Relaxed point defects in WMo2N3 (P4/mmm)

Each is one defect in a periodic cell, named by the atoms that it adds and removes. Nearby atoms may have rearranged, and its site needn't be the most stable one. Unless it was free, the lattice is the bulk crystal's, which may come from another functional.

Cu in place of one W atom (CuMo24N36W11), relaxed in r2SCAN:
72
Lattice="-4.0844 -8.1687 -4.1193 4.0844 -8.1687 4.1193 -8.1687 4.0844 4.1193" pbc="T T T"
Mo -6.119 -8.172 -2.053
N -4.086 -8.174 -2.076
Mo -4.12 -6.131 -2.124
Mo -2.037 -12.269 -2.036
Mo -8.177 -6.12 -2.027
W -2.037 -6.121 -0.054
N -0.036 -14.297 0.003
N -2.066 -12.245 0.003
N -4.096 -10.206 0.007
W -2.072 -10.183 0.005
N -0.009 -10.189 -0.006
N -6.119 -8.178 0.01
N -2.049 -8.159 -0.01
W -6.097 -6.155 -0.005
N -8.159 -6.149 0.006
N -4.073 -6.132 -0.007
N -10.214 -4.123 0.003
N -6.103 -4.092 -0.003
N -2.043 -4.094 -0.01
W -2.042 -2.075 -0.008
N -0.004 -2.067 0
W -6.067 -2.034 -0.007
N -4.066 -2.049 -0.007
W -6.132 -10.217 0.054
N 0.001 -12.256 2.032
Mo 0.008 -10.217 2.027
Mo -0.009 -6.126 2.038
Mo -10.214 -4.12 1.997
N -8.17 -4.084 2.034
Mo -6.132 -4.069 2.036
Mo -8.129 -2.044 1.977
N -8.169 0 2.034
Mo -6.13 -0.011 2.045
Mo -6.126 -12.292 2.136
Mo -2.042 -12.253 2.06
N -4.086 -12.25 2.087
Mo -8.209 -10.209 2.142
Mo -4.049 -10.207 2.124
N -8.168 -8.169 2.085
N -4.083 -8.164 2.076
Mo -2.05 -8.166 2.053
N -0.004 -8.165 2.051
Mo 2.046 -8.158 2.075
Mo -6.123 -8.133 2.123
Mo -8.169 -6.127 2.06
Mo -4.076 -6.131 2.055
N -4.079 -4.087 2.058
Mo -2.042 -4.084 2.06
N -0.005 -4.082 2.061
Mo -4.075 -2.043 2.082
Mo -0.008 -2.038 2.064
N -4.08 -0.004 2.068
Cu -6.127 -10.211 4.119
N -4.049 -10.209 4.116
N -2.023 -8.157 4.117
N 2.023 -8.18 4.122
N -6.124 -8.13 4.116
W -6.12 -6.076 4.113
N -4.081 -6.102 4.119
W -2.042 -6.094 4.127
N -0.018 -6.12 4.126
W 1.982 -6.134 4.126
N -6.126 -4.068 4.116
N -2.041 -4.075 4.13
N -8.171 -2.041 4.108
W -6.127 -2.042 4.119
N -4.082 -2.043 4.131
N -6.127 -0.017 4.122
W -6.133 1.992 4.125
Mo -6.127 -8.13 6.103
Mo -4.084 -6.127 6.179
N -4.084 -4.084 6.204

Cu in place of one Mo atom (CuMo23N36W12), relaxed in r2SCAN:
72
Lattice="-4.0844 -8.1687 -4.1193 4.0844 -8.1687 4.1193 -8.1687 4.0844 4.1193" pbc="T T T"
Mo -6.053 -8.196 -2.057
N -4.082 -8.189 -2.062
Mo -2.103 -8.194 -2.062
Mo -8.119 -6.132 -2.061
Cu -4.084 -6.127 -2.06
W -1.974 -14.295 -0.045
N -2.02 -12.254 -0.001
W -6.098 -10.205 -0.013
N -4.078 -10.229 0.007
W -2.042 -10.211 0
N -0.006 -10.192 -0.007
N -6.102 -8.166 0.002
N -2.064 -8.168 0.001
W -10.203 -6.122 -0.004
N -8.162 -6.122 -0.01
W -6.066 -6.124 0.04
N -4.088 -6.125 0.038
W -2.11 -6.126 0.045
N -0.013 -6.125 -0.001
N -10.226 -4.088 -0.003
N -6.111 -4.081 0.003
N -2.064 -4.084 0.001
W -6.134 -2.047 0.004
N -4.084 -2.022 0.004
W -2.042 -2.042 0
N -8.166 -8.162 2.036
Mo -8.166 -6.093 2.027
Mo -6.131 -4.083 2.049
Mo -6.122 -12.254 2.071
N -4.075 -12.263 2.066
Mo -1.981 -12.228 2.062
N -0.002 -12.233 2.062
Mo 1.969 -12.226 2.057
Mo -4.087 -10.244 2.092
Mo -0.005 -10.159 2.068
Mo -10.184 -8.183 2.067
Mo -6.127 -8.169 2.06
N -4.087 -8.175 2.083
Mo -2.069 -8.154 2.053
N -0.002 -8.159 2.061
Mo -4.087 -6.119 2.132
Mo 0 -6.127 2.06
N -8.178 -4.075 2.053
N -4.088 -4.075 2.08
Mo -2.06 -4.095 2.054
N 0.002 -4.094 2.058
Mo 0.005 -2.094 2.051
Mo -8.219 -2.036 2.061
Mo -4.079 -2.005 2.061
N -8.177 -0.007 2.057
Mo -6.127 0 2.06
N -4.076 0.007 2.062
N -8.166 -10.212 4.081
W -6.188 -10.213 4.08
N -4.091 -10.216 4.13
N -6.151 -8.171 4.117
N -2.042 -8.172 4.123
N 2.064 -8.169 4.118
W -6.155 -6.132 4.132
N -4.088 -6.133 4.139
W -2.015 -6.127 4.13
N 0.013 -6.128 4.12
N -6.136 -4.082 4.116
N -2.033 -4.087 4.123
W -6.154 -2.042 4.108
N -4.081 -2.036 4.1
N -6.127 0.003 4.115
N -8.169 2.022 4.115
Mo -4.082 -2.049 6.107
Mo -4.09 -6.164 6.178
Mo -6.109 -4.073 6.185
N -4.081 -4.094 6.158

Cu in place of one N atom (CuMo24N35W12), relaxed in r2SCAN:
72
Lattice="-4.0844 -8.1687 -4.1193 4.0844 -8.1687 4.1193 -8.1687 4.0844 4.1193" pbc="T T T"
Mo -4.083 -5.952 -2.152
Cu -4.076 -8.16 -0.834
W -2.052 -14.285 0.02
N -2.041 -12.249 -0.015
N -4.082 -10.21 -0.017
W -2.021 -10.215 -0.048
N -6.125 -8.169 -0.017
N -2.035 -8.168 -0.012
W -10.208 -6.133 0.021
N -8.163 -6.127 -0.015
W -6.123 -6.114 -0.048
N -4.08 -6.123 -0.012
W -2.036 -6.123 -0.05
N -10.212 -4.082 -0.014
N -6.127 -4.082 -0.012
N -2.041 -4.085 -0.014
N -4.082 -2.043 -0.014
W -2.039 -2.044 0.024
Mo -4.074 -14.25 2.042
N -4.095 -12.242 2.046
Mo -4.088 -10.198 2.047
Mo -10.167 -8.163 2.034
N -8.154 -8.179 2.047
N -4.075 -8.165 2.048
N 0.005 -8.167 2.049
Mo -8.167 -6.165 2.046
Mo 0.001 -6.162 2.038
Mo -10.037 -4.089 1.97
Mo -6.105 -4.092 2.045
N -4.077 -4.093 2.043
Mo -2.068 -4.084 2.044
Mo 0.003 -2.214 1.983
Mo -4.08 -2.078 2.035
Mo -6.142 0.006 2.047
Mo -2.21 0.009 1.977
Mo -2.075 -12.25 2.056
N 0 -12.205 2.059
Mo -0.001 -10.173 2.051
Mo -6.112 -8.173 2.056
Mo -2.04 -8.172 2.074
Mo -4.095 -6.142 2.075
N -8.12 -4.083 2.058
N 0.008 -4.129 2.058
Mo -8.168 -2.002 2.06
N -8.168 0.014 2.055
N -4.125 0.002 2.061
N -8.165 -10.214 4.106
W -6.106 -10.2 4.128
N -4.079 -10.203 4.11
W -2.044 -10.207 4.1
N -6.118 -8.164 4.108
N -2.039 -8.166 4.111
N 2.05 -8.166 4.103
N -8.164 -6.125 4.107
W -6.131 -6.12 4.109
N -4.081 -6.122 4.113
W -2.034 -6.129 4.11
N 0 -6.119 4.102
N -6.121 -4.083 4.107
N -2.044 -4.084 4.106
W -2.057 -2.053 4.084
N -8.166 -2.042 4.106
W -6.121 -2.045 4.117
N -4.082 -2.047 4.105
N -6.117 -0.001 4.104
N -8.166 2.052 4.106
Mo -6.093 -8.171 6.163
Mo -4.067 -6.103 6.151
Mo -6.12 -4.078 6.152
N -4.087 -4.083 6.178
Mo -2.055 -4.071 6.157
Mo -4.069 -2.058 6.166
